Relaxed structures: amorphous La61Al39 oxynitride with 49% N

A learned potential made each cell by melting and quenching, and DFT then relaxed it at 0 K.

A cell of the glass, with its volume free (Al17La27N26O27), relaxed in r2SCAN+rVV10:
97
Lattice="11.5382 0 0 0 11.5382 0 0 0 11.5382" pbc="T T T"
O 7.733 0.781 0.049
N 2.98 6.039 0
La 10.438 7.716 0.023
O 9.884 5.49 0.428
N 6.001 5.658 0.485
Al 9.053 1.864 0.784
O 8.177 7.579 0.882
La 5.848 1.969 0.957
N 1.19 3.568 1.235
La 3.152 10.699 1.336
N 10.541 1.191 1.564
O 2.193 8.43 1.598
La 11.058 10.568 1.558
La 7.854 5.43 1.81
La 7.147 9.393 1.923
O 8.013 2.775 2.001
La 4.262 6.486 2.244
La 11.257 5.094 2.335
O 11.155 7.666 2.374
La 3.074 3.056 2.511
O 4.419 1.097 2.645
O 1.469 11.464 2.855
O 1.777 6.056 2.997
O 9.162 10.005 3.009
Al 1.276 7.777 3.053
N 6.299 7.627 3.317
O 4.792 10.013 3.291
N 7.007 0.462 3.588
N 4.516 4.609 3.64
La 0.039 1.824 3.68
Al 7.923 2.11 3.734
Al 5.266 0.08 3.872
O 9.123 5.828 3.878
Al 8.619 11.241 4.243
Al 5.163 8.64 4.419
O 0.025 4.099 4.543
O 3.66 7.66 4.451
La 9.853 8.091 4.533
N 9.43 1.419 4.594
O 7.284 3.456 4.719
O 2.581 2.873 4.839
N 0.977 8.295 4.85
La 2.247 5.155 5.024
La 6.725 5.956 4.987
La 2.037 10.861 5.02
O 4.457 0.254 5.497
La 4.956 2.976 5.511
N 8.942 10.136 5.691
La 9.618 4.088 5.843
Al 2.595 8.047 5.822
N 0.673 0.83 5.852
N 5.496 9.098 6.171
O 8.214 7.261 6.373
N 5.473 4.976 6.671
La 10.226 0.256 6.839
Al 4.484 10.527 6.825
N 2.809 9.517 6.975
N 2.742 6.589 7.095
La 1.139 2.653 7.324
N 10.599 5.842 7.336
La 7.525 9.435 7.282
O 3.309 3.561 7.583
N 10.158 2.704 7.74
Al 3.912 5.224 7.703
Al 9.012 6.641 7.819
La 0.455 7.561 7.94
Al 6.299 4.733 8.321
O 11.307 9.942 8.343
La 4.299 8.068 8.388
O 7.923 5.409 8.594
N 4.785 10.982 8.575
O 6.226 3.004 8.727
N 8.614 11.051 8.9
O 1.867 1.283 9.027
La 8.292 1.903 9.08
N 9.315 7.91 9.12
N 4.96 5.727 9.215
La 4.144 1.951 9.335
La 1.879 10.514 9.281
Al 9.864 9.713 9.351
La 10.361 4.573 9.656
O 1.064 4.032 9.959
O 1.011 7.931 10.285
Al 5.047 10.382 10.319
La 6.997 7.25 10.487
N 3.625 9.116 10.613
Al 8.075 10.753 10.706
N 9.613 2.71 10.795
N 6.613 9.618 10.92
Al 4.566 5.159 10.96
La 0.401 1.884 11.177
N 9.715 9.968 11.208
O 4.666 0.329 11.305
N 3.914 3.381 11.347
Al 2.165 4.378 11.345
Al 2.473 7.803 11.339
O 1.349 11.209 11.501

A cell of the glass, with its volume free (Al17La27N26O27), relaxed in r2SCAN+rVV10:
97
Lattice="11.5155 0 0 0 11.5155 0 0 0 11.5155" pbc="T T T"
N 3.542 10.148 0.077
La 9.857 1.38 0.287
N 1.654 7.684 0.353
La 1.519 2.902 0.526
La 7.435 8.338 0.839
N 0.843 11.017 0.918
N 3.666 1.552 1.023
N 4.754 4.29 1.034
N 0.239 5.032 1.093
Al 2.745 11.404 1.141
La 6.208 0.486 1.311
La 7.1 4.79 1.319
La 4.018 8.238 1.426
Al 10.225 4.092 1.469
Al 1.167 6.462 1.627
La 11.001 9.068 1.602
N 10.999 2.46 2.034
N 8.475 0.646 2.205
O 5.988 9.792 2.245
O 6.368 6.823 2.306
O 2.67 5.839 2.443
Al 3.873 4.468 2.554
O 8.838 8.452 2.746
Al 3.781 1.594 2.934
N 9.176 4.595 2.932
O 0.335 7.23 3.03
N 2.868 11.405 3.032
La 0.619 0.571 3.222
N 2.881 3.145 3.498
N 5.48 1.23 3.677
O 10.881 10.124 3.696
La 9.105 2.424 3.838
La 0.524 4.297 3.863
N 3.489 8.156 3.877
La 8.494 10.501 3.877
Al 3.073 6.427 4.138
O 4.503 5.238 4.189
La 9.588 6.654 4.191
La 4.66 10.406 4.197
La 6.164 7.356 4.482
La 1.345 8.95 4.612
O 11.363 2.297 4.786
Al 3.324 4.022 5.118
O 6.822 9.53 5.207
N 2.066 5.435 5.338
O 10.496 4.934 5.749
O 0.927 11.283 5.657
O 11.028 7.825 5.758
La 5.678 1.847 5.995
N 7.805 6.238 6.004
N 9.568 0.527 6.093
Al 11.37 1.191 6.134
O 4.54 11.331 6.339
O 4.762 7.976 6.536
N 4.036 3.344 6.634
Al 8.977 4.842 6.715
La 10.573 9.826 6.817
O 8.263 3.152 6.887
O 1.873 8.827 6.984
La 0.632 6.259 7.166
La 5.146 5.579 7.317
Al 8.673 1.415 7.464
La 6.231 9.606 7.483
La 2.574 11.317 7.485
N 0.786 1.653 7.621
Al 3.359 8.081 7.642
Al 8.237 7.119 7.725
O 6.943 0.905 7.92
N 8.691 8.959 7.88
N 3.129 6.389 8.254
La 2.125 3.385 8.353
N 9.254 5.661 8.368
O 6.615 7.326 8.515
O 3.781 9.371 8.812
O 11.457 10.748 8.935
Al 11.253 1.079 9.007
O 4.312 0.404 9.184
N 9.407 1.292 9.166
O 0.786 5.151 9.273
O 5.699 4.998 9.448
Al 6.041 0.799 9.521
La 7.825 3.583 9.598
La 8.848 10.324 9.723
Al 6.329 6.542 10.08
Al 4.565 10.343 10.123
N 6.436 10.549 10.201
O 3.23 3.421 10.344
O 0.468 1.833 10.422
La 3.147 5.884 10.482
La 10.251 5.956 10.518
La 1.477 9.593 10.526
N 6.204 2.128 10.785
O 5.052 7.364 11.011
N 7.771 6.308 11.168
O 9.686 8.804 11.271
Al 4.572 2.826 11.424
N 9.232 3.753 11.463

A cell of the glass, with its volume free (Al17La27N26O27), relaxed in r2SCAN+rVV10:
97
Lattice="11.5337 0 0 0 11.5337 0 0 0 11.5337" pbc="T T T"
Al 9.161 9.757 0.023
N 1.223 9.215 0.281
Al 0.543 3.23 0.371
O 2.877 6.563 0.409
La 8.538 1.469 0.504
N 9.781 5.695 0.788
La 0.455 6.847 0.824
N 7.673 10.578 0.79
Al 11.438 10.343 0.941
N 4.411 3.937 1.033
Al 6.269 3.627 1.117
La 8 7.177 1.12
N 10.058 8.912 1.582
La 3.149 1.959 1.807
La 5.638 11.239 1.769
O 6.226 1.97 1.931
O 4.213 8.805 1.905
La 4.578 6.191 1.998
N 0.713 3.18 2.242
N 6.959 4.789 2.45
N 0.426 11.369 2.412
La 9.748 4.265 2.649
La 2.014 9.619 2.663
Al 11.504 1.532 3.029
N 9.616 1.693 2.951
La 9.161 10.733 3.046
O 3.683 11.232 3.186
Al 10.336 7.911 3.315
O 6.521 7.458 3.378
O 9.064 6.6 3.493
N 0.565 7.391 3.485
O 3.118 5.846 3.836
Al 7.368 5.963 3.797
N 3.403 2.547 4.108
La 5.054 9.092 4.108
La 5.708 3.167 4.226
O 7.028 10.491 4.158
La 1.646 3.99 4.365
Al 2.084 7.093 4.489
O 2.887 8.657 4.732
N 9.854 9.101 4.665
O 0.456 1.712 4.868
O 10.315 4.043 5.021
La 2.771 0.445 5.247
O 6.905 1.505 5.314
La 9.239 1.908 5.258
N 7.164 5.31 5.445
Al 6.585 11.355 5.736
La 7.976 8.56 5.801
O 1.805 6.754 6.231
N 4.985 10.53 6.171
La 11.498 8.485 6.267
O 1.363 10.414 6.485
O 5.301 3.507 6.706
La 9.266 5.164 6.749
Al 5.976 5.17 6.804
O 7.993 10.852 6.767
O 2.53 4.156 6.936
O 2.864 1.529 7.322
Al 2.953 5.853 7.28
N 4.729 6.41 7.342
La 3.666 8.93 7.331
Al 3.783 3.01 7.409
N 9.317 7.477 7.368
O 9.628 2.287 7.518
La 0.455 2.66 7.468
O 7.241 4.938 8.201
Al 0.94 10.689 8.167
O 11.179 4.748 8.36
La 9.524 0.035 8.509
N 11.027 9.593 8.526
N 0.42 0.791 8.844
O 2.313 6.071 8.91
La 6.65 2.798 9.04
Al 9.906 8.153 9.025
O 4.263 2.913 9.142
O 5.17 8.794 9.129
N 2.248 9.79 9.16
La 6.572 7.009 9.264
Al 0.646 5.8 9.363
La 3.067 0.718 9.73
O 7.725 0.887 9.712
N 11.36 7.305 9.93
Al 0.717 8.977 9.974
La 6.558 10.456 10.018
N 8.497 8.62 10.204
La 9.52 4.552 10.396
Al 0.014 1.112 10.65
La 3.304 4.591 10.663
O 0.852 4.766 10.918
N 7.379 3.495 11.136
La 3.656 8.718 11.095
N 1.716 1.924 11.238
N 10.491 2.597 11.164
N 4.655 11.137 11.179
N 10.394 11.183 11.204
O 5.896 6.928 11.409

A cell of the glass, with its volume free (Al17La27N26O27), relaxed in r2SCAN+rVV10:
97
Lattice="11.5238 0 0 0 11.5238 0 0 0 11.5238" pbc="T T T"
N 11.126 10.535 0.002
La 2.765 2.377 0.226
La 2.036 9.481 0.273
O 9.317 1.483 0.487
O 6.548 7.442 0.54
Al 10.805 0.673 0.859
O 0.699 7.616 0.933
O 7.463 3.244 0.96
La 4.374 6.502 1.048
O 0.65 1.766 1.111
Al 5.694 3.435 1.238
Al 10.508 7.222 1.18
O 3.392 11.302 1.225
La 8.026 5.618 1.261
N 2.193 4.724 1.531
Al 10.788 9.938 1.836
N 4.647 2.113 1.893
N 9.563 8.58 1.983
O 3.47 8.423 2.109
N 10.412 5.678 2.174
N 5.696 4.901 2.342
N 6.39 11.207 2.291
N 10.335 0.059 2.597
Al 4.658 0.401 2.553
O 0.849 9.687 2.62
La 8.232 1.275 2.68
La 0.126 3.707 2.729
La 7.176 8.864 2.701
La 1.653 0.357 3.125
La 1.474 7.44 3.313
La 3.531 3.954 3.534
Al 3.969 9.286 3.617
O 7.659 6.18 3.702
O 7.863 3.269 4.04
Al 6.695 4.652 3.953
N 3.864 11.126 4.024
N 1.693 2.522 4.092
La 9.838 6.498 4.288
N 5.539 8.622 4.295
N 2.771 5.897 4.601
O 2.841 8.639 4.832
O 8.105 9.747 4.817
La 10.279 10.518 4.913
N 11.025 4.576 5.095
O 9.605 1.425 5.198
O 11.447 8.127 5.277
La 5.927 10.832 5.335
O 0.857 11.427 5.407
N 5.688 4.464 5.483
Al 8.246 2.497 5.64
La 4.705 6.848 5.601
La 0.306 2.156 5.95
O 6.926 1.358 6.097
La 1.391 5.681 6.399
La 2.399 10.128 6.42
La 4.305 2.458 6.557
Al 10.142 4.695 6.721
La 8.104 8.293 6.73
N 8.508 3.755 7.066
Al 6.655 4.453 7.109
N 9.98 6.528 7.107
Al 11.055 8.089 7.075
O 4.03 0.148 7.199
N 2.674 3.987 7.405
N 10.07 9.624 7.389
O 6.359 9.654 7.372
O 6.478 6.136 7.783
O 3.777 7.444 7.792
O 1.098 7.898 7.894
N 11.205 3.744 8.006
N 5.614 3.406 8.246
La 7.443 0.35 8.322
N 1.528 1.254 8.383
Al 9.626 2.89 8.55
Al 1.425 3.126 8.561
Al 3.127 0.299 8.832
N 9.496 1.099 8.756
Al 2.543 8.143 8.937
La 3.999 5.146 8.973
La 11.297 11.199 8.98
O 7.932 8.002 9.109
La 8.814 5.894 9.172
La 5.699 8.393 9.184
N 2.722 9.989 9.262
Al 5.432 2.589 9.837
N 4.172 1.276 9.993
O 8.964 3.666 10.051
O 2.023 3.885 10.06
O 6.876 10.232 10.154
O 6.878 1.668 10.358
N 2.958 7.114 10.481
La 8.912 9.069 10.892
Al 8.266 2.469 11.088
O 5.049 3.87 11.093
N 9.731 6.838 11.073
La 1.013 5.669 11.19
La 5.476 11.42 11.453

A cell of the glass, with its volume free (Al18La26N26O27), relaxed in r2SCAN+rVV10:
97
Lattice="11.538 0 0 0 11.538 0 0 0 11.538" pbc="T T T"
Al 6.407 3.879 0.222
O 9.832 8.334 0.335
N 5.764 8.316 0.457
N 10.486 0.141 0.865
N 7.484 10.996 0.933
O 2.735 7.485 1.236
N 0.468 2.622 1.413
Al 4.097 3.479 1.442
La 9.1 6.2 1.532
O 3.612 10.579 1.531
O 0.163 6.446 1.72
La 5.1 6.491 1.712
La 1.141 0.144 1.816
La 9.77 2.161 1.846
O 5.723 4.127 1.906
N 3.273 1.984 2.118
N 2.864 4.732 2.056
La 9.489 10.034 2.101
Al 1.891 6.238 2.262
Al 1.795 3.208 2.48
N 0.382 9.511 2.8
La 6.135 11.012 2.808
O 9.368 4.364 3.062
Al -0.001 7.747 3.058
O 9.794 7.665 3.273
La 2.876 9.111 3.38
O 7.012 6.465 3.498
O 4.248 6.981 3.84
N 10.015 0.834 3.889
La 7.164 3.868 3.85
N 1.393 6.89 3.963
O 1.929 11.43 4.135
O 1.329 3.476 4.186
La 3.833 1.076 4.287
N 6.323 1.519 4.373
N 7.743 10.007 4.614
Al 5.721 6.697 4.722
N 4.6 10.127 4.776
La 10.746 4.07 4.956
La 3.099 4.924 4.953
La 0.031 10.882 5.069
La 8.555 7.793 5.222
La 8.375 0.745 5.434
O 5.538 5.022 5.409
Al 6.18 9.677 5.604
Al 1.018 7.128 5.774
N 8.27 3.529 5.853
O 3.597 2.621 6.018
O 10.903 6.394 6.019
N 6.142 7.845 6.037
O 1.119 8.861 6.251
La 5.802 2.662 6.722
N 2.422 6.322 6.716
La 3.752 8.684 6.967
N 0.241 0.338 7.272
O 10.754 3.252 7.332
Al 8.944 3.294 7.515
O 6.174 10.168 7.493
O 8.308 7.594 7.633
La 2.402 1.405 7.729
La 6.575 5.792 7.665
O 8.823 1.52 7.898
Al 10.676 1.539 8.104
N 3.248 10.639 8.166
La 10.338 6.058 8.306
Al 6.917 8.647 8.301
O 4.874 4.337 8.394
La 0.817 9.855 8.522
N 4.916 1.512 8.576
Al 4.99 11.189 8.628
N 8.434 4.565 8.681
La 2.948 5.83 8.861
N 5.483 7.497 8.967
O 10.714 8.093 9.319
O 2.585 3.039 9.469
Al 4.399 3.047 9.485
O 2.225 8.047 9.561
O 0.802 5.633 9.668
O 10.153 10.581 9.84
N 10.809 1.766 9.906
N 7.661 8.883 10.013
Al 9.461 8.992 10.24
La 8.213 0.897 10.413
N 5.364 10.847 10.402
Al 8.458 4.532 10.502
Al 6.536 7.347 10.574
Al 11.188 0.193 10.744
La 0.451 3.531 10.774
O 1.39 11.209 10.779
La 3.717 9.095 11.002
O 10 5.241 11.066
La 0.48 7.398 11.168
N 4.774 3.142 11.263
N 7.026 5.645 11.255
Al 6.645 9.852 11.305
La 3.783 0.83 11.388
N 7.996 2.985 11.484

A cell of the glass, with its volume free (Al17La27N26O27), relaxed in r2SCAN+rVV10:
97
Lattice="11.7089 0 0 0 11.7089 0 0 0 11.7089" pbc="T T T"
O 7.236 3.434 0.096
Al 3.051 3.941 0.077
Al 9.068 10.78 0.12
N 1.176 3.882 0.209
O 3.757 5.55 0.304
Al 7.293 8.103 0.338
O 4.876 11.405 0.298
N 8.113 0.602 0.487
O 0.888 7.436 0.49
N 3.863 2.396 0.615
N 9.971 2.851 0.854
La 0.164 9.566 1.051
La 6.017 1.634 1.288
La 8.728 4.914 1.386
Al 11.592 3.471 1.488
La 2.249 0.793 1.707
N 9.721 10.175 1.737
La 5.061 9.626 1.914
O 3.145 8.463 1.966
N 7.124 8.433 2.144
La 2.045 6.163 2.162
La 9.973 0.797 2.322
O 11.116 4.957 2.41
O 0.433 2.162 2.623
Al 8.423 9.528 2.815
O 0.785 11.006 2.787
N 7.586 4.723 3.401
O 3.584 11.364 3.363
N 5.702 1.488 3.745
O 3.494 5.076 3.699
O 7.724 10.93 3.72
O 1.389 7.348 4.043
La 5.481 3.861 4.245
O 9.041 8.608 4.215
O 8.836 1.68 4.277
La 7.293 6.856 4.346
La 2.209 9.602 4.258
Al 7.212 0.77 4.398
La 9.698 4.036 4.637
Al 4.357 0.6 4.699
La 0.893 1.465 4.992
La 10.904 7.431 5.044
La 2.961 6.145 5.606
N 3.167 1.684 5.652
N 9.172 6.002 5.68
N 1.338 11.016 5.894
N 5.549 6.54 5.961
La 8.593 10.11 5.994
O 4.78 11.005 5.952
Al 8.988 1.464 6.093
O 0.078 3.307 6.07
N 7.334 0.661 6.254
O 2.885 8.428 6.418
N 10.318 0.314 6.571
Al 3.636 3.051 6.729
N 5.319 3.683 6.665
O 0.425 6.117 6.696
N 10.663 9.067 6.776
N 9.006 3.103 6.9
Al 11.54 10.694 6.851
Al 6.073 11.411 7.187
Al 0.723 4.432 7.288
N 2.547 4.374 7.308
Al 5.68 5.34 7.406
La 5.011 8.276 7.519
La 2.899 11.268 7.553
N 6.952 9.845 7.841
La 9.327 5.387 7.883
La 1.05 8.032 8.008
La 6.935 2.543 8.133
La 10.637 1.925 8.507
O 7.107 5.016 8.509
N 5.221 0.618 8.611
O 0.564 10.509 8.581
N 4.621 6.12 8.774
Al 3.005 5.244 8.915
N 11.672 4.074 8.976
La 9.647 9.328 9.144
O 10.53 7.298 9.245
O 3.684 9.576 9.171
N 1.831 6.531 9.575
N 1.198 1.372 9.69
O 8.729 2.197 9.71
O 2.978 3.71 9.961
Al 1.179 3.173 10.11
La 6.03 10.342 10.143
Al 0.554 11.412 10.193
La 3.605 1.102 10.358
La 5.933 5.6 10.736
La 11.636 5.907 10.755
N 10.611 10.835 10.777
La 3.21 7.963 11.007
O 8.124 9.433 11.078
N 5.562 8.225 11.343
Al 8.619 2.232 11.456
O 1.723 10.994 11.518
O 7.96 6.536 11.556
